Relaxed crystal structures

LiSi2P3 (Cc), relaxed in r2SCAN:
{"group": "Cc", "cell": {"a": 6.491, "b": 11.501, "c": 6.372, "beta": 108.03}, "sites": [["Li", "4a", 0, 0.0769, 0], ["Si", "4a", 0.0078, 0.2561, 0.5166], ["Si", "4a", 0.4795, 0.0861, 0.5133], ["P", "4a", 0.1087, 0.4236, 0.3888], ["P", "4a", 0.1265, 0.1018, 0.3879], ["P", "4a", 0.132, 0.2585, 0.8951]]}

GaSi3P (Cc), relaxed in r2SCAN:
{"group": "Cc", "cell": {"a": 12.129, "b": 5.457, "c": 8.568, "beta": 134.85}, "sites": [["P", "4a", 0, 0.8643, 0], ["Ga", "4a", 0.7967, 0.1195, 0.8995], ["Si", "4a", 0.1968, 0.1073, 0.1009], ["Si", "4a", 0.9033, 0.6241, 0.7055], ["Si", "4a", 0.0981, 0.6426, 0.3035]]}

Ga7Si2P7 (Pmm2), relaxed in r2SCAN:
{"group": "Pmm2", "cell": {"a": 3.852, "b": 15.408, "c": 5.454}, "sites": [["Si", "1a", 0, 0, 0.987], ["Si", "1c", 0.5, 0, 0.2312], ["Ga", "2h", 0.5, 0.1233, 0.4958], ["P", "2g", 0, 0.1232, 0.7524], ["Ga", "2g", 0, 0.2486, 0.0107], ["P", "2h", 0.5, 0.2512, 0.2601], ["Ga", "2h", 0.5, 0.3756, 0.509], ["P", "2g", 0, 0.3741, 0.7592], ["Ga", "1b", 0, 0.5, 0.0091], ["P", "1d", 0.5, 0.5, 0.259]]}

AlSi2P (Pmm2), relaxed in r2SCAN:
{"group": "Pmm2", "cell": {"a": 3.859, "b": 11.619, "c": 5.476}, "sites": [["Si", "1a", 0, 0, 0.972], ["Si", "1c", 0.5, 0, 0.2211], ["Si", "2h", 0.5, 0.1637, 0.4837], ["Si", "2g", 0, 0.1662, 0.7307], ["Al", "2g", 0, 0.3308, 1.0061], ["P", "2h", 0.5, 0.3322, 0.2622], ["Al", "1d", 0.5, 0.5, 0.5188], ["P", "1b", 0, 0.5, 0.7679]]}

Ga3Si2P3 (R3m), relaxed in r2SCAN:
{"group": "R3m", "cell": {"a": 3.852, "c": 37.803}, "sites": [["Si", "3a", 0, 0, 0], ["P", "3a", 0, 0, 0.0604], ["Ga", "3a", 0, 0, 0.2486], ["Si", "3a", 0, 0, 0.3128], ["Ga", "3a", 0, 0, 0.4983], ["P", "3a", 0, 0, 0.5603], ["Ga", "3a", 0, 0, 0.7484], ["P", "3a", 0, 0, 0.8103]]}

GaSi2P (Pmm2), relaxed in r2SCAN:
{"group": "Pmm2", "cell": {"a": 3.848, "b": 11.573, "c": 5.447}, "sites": [["Si", "1a", 0, 0, 0.975], ["Si", "1c", 0.5, 0, 0.2252], ["Si", "2h", 0.5, 0.1658, 0.4846], ["Si", "2g", 0, 0.1668, 0.733], ["Ga", "2g", 0, 0.3296, 0.003], ["P", "2h", 0.5, 0.333, 0.2597], ["Ga", "1d", 0.5, 0.5, 0.5187], ["P", "1b", 0, 0.5, 0.7684]]}

GaSi2P (Pmn21), relaxed in r2SCAN:
{"group": "Pmn2_1", "cell": {"a": 3.848, "b": 7.7, "c": 5.454}, "sites": [["Si", "2a", 0, 0.1253, 0.0096], ["Si", "2a", 0, 0.8772, 0.758], ["Ga", "2a", 0, 0.6308, 0.0312], ["P", "2a", 0, 0.3751, 0.7873]]}

GaSi3P (Pmn21), relaxed in r2SCAN:
{"group": "Pmn2_1", "cell": {"a": 3.848, "b": 19.252, "c": 5.453}, "sites": [["Si", "2a", 0, 0.05, 0.0096], ["Si", "2a", 0, 0.9507, 0.758], ["Ga", "2a", 0, 0.8521, 0.031], ["P", "2a", 0, 0.1499, 0.7872], ["Ga", "2a", 0, 0.2521, 0.0308], ["P", "2a", 0, 0.7496, 0.7872], ["Si", "2a", 0, 0.6497, 0.0105], ["Si", "2a", 0, 0.3506, 0.759], ["Si", "2a", 0, 0.4513, 0.0029], ["Si", "2a", 0, 0.5512, 0.7524]]}

GaSi3P (R3m), relaxed in r2SCAN:
{"group": "R3m", "cell": {"a": 3.852, "c": 47.211}, "sites": [["Si", "3a", 0, 0, 0], ["P", "3a", 0, 0, 0.0481], ["Si", "3a", 0, 0, 0.2003], ["Si", "3a", 0, 0, 0.2502], ["Ga", "3a", 0, 0, 0.3989], ["P", "3a", 0, 0, 0.4481], ["Si", "3a", 0, 0, 0.6002], ["Si", "3a", 0, 0, 0.6502], ["Ga", "3a", 0, 0, 0.7992], ["Si", "3a", 0, 0, 0.8504]]}
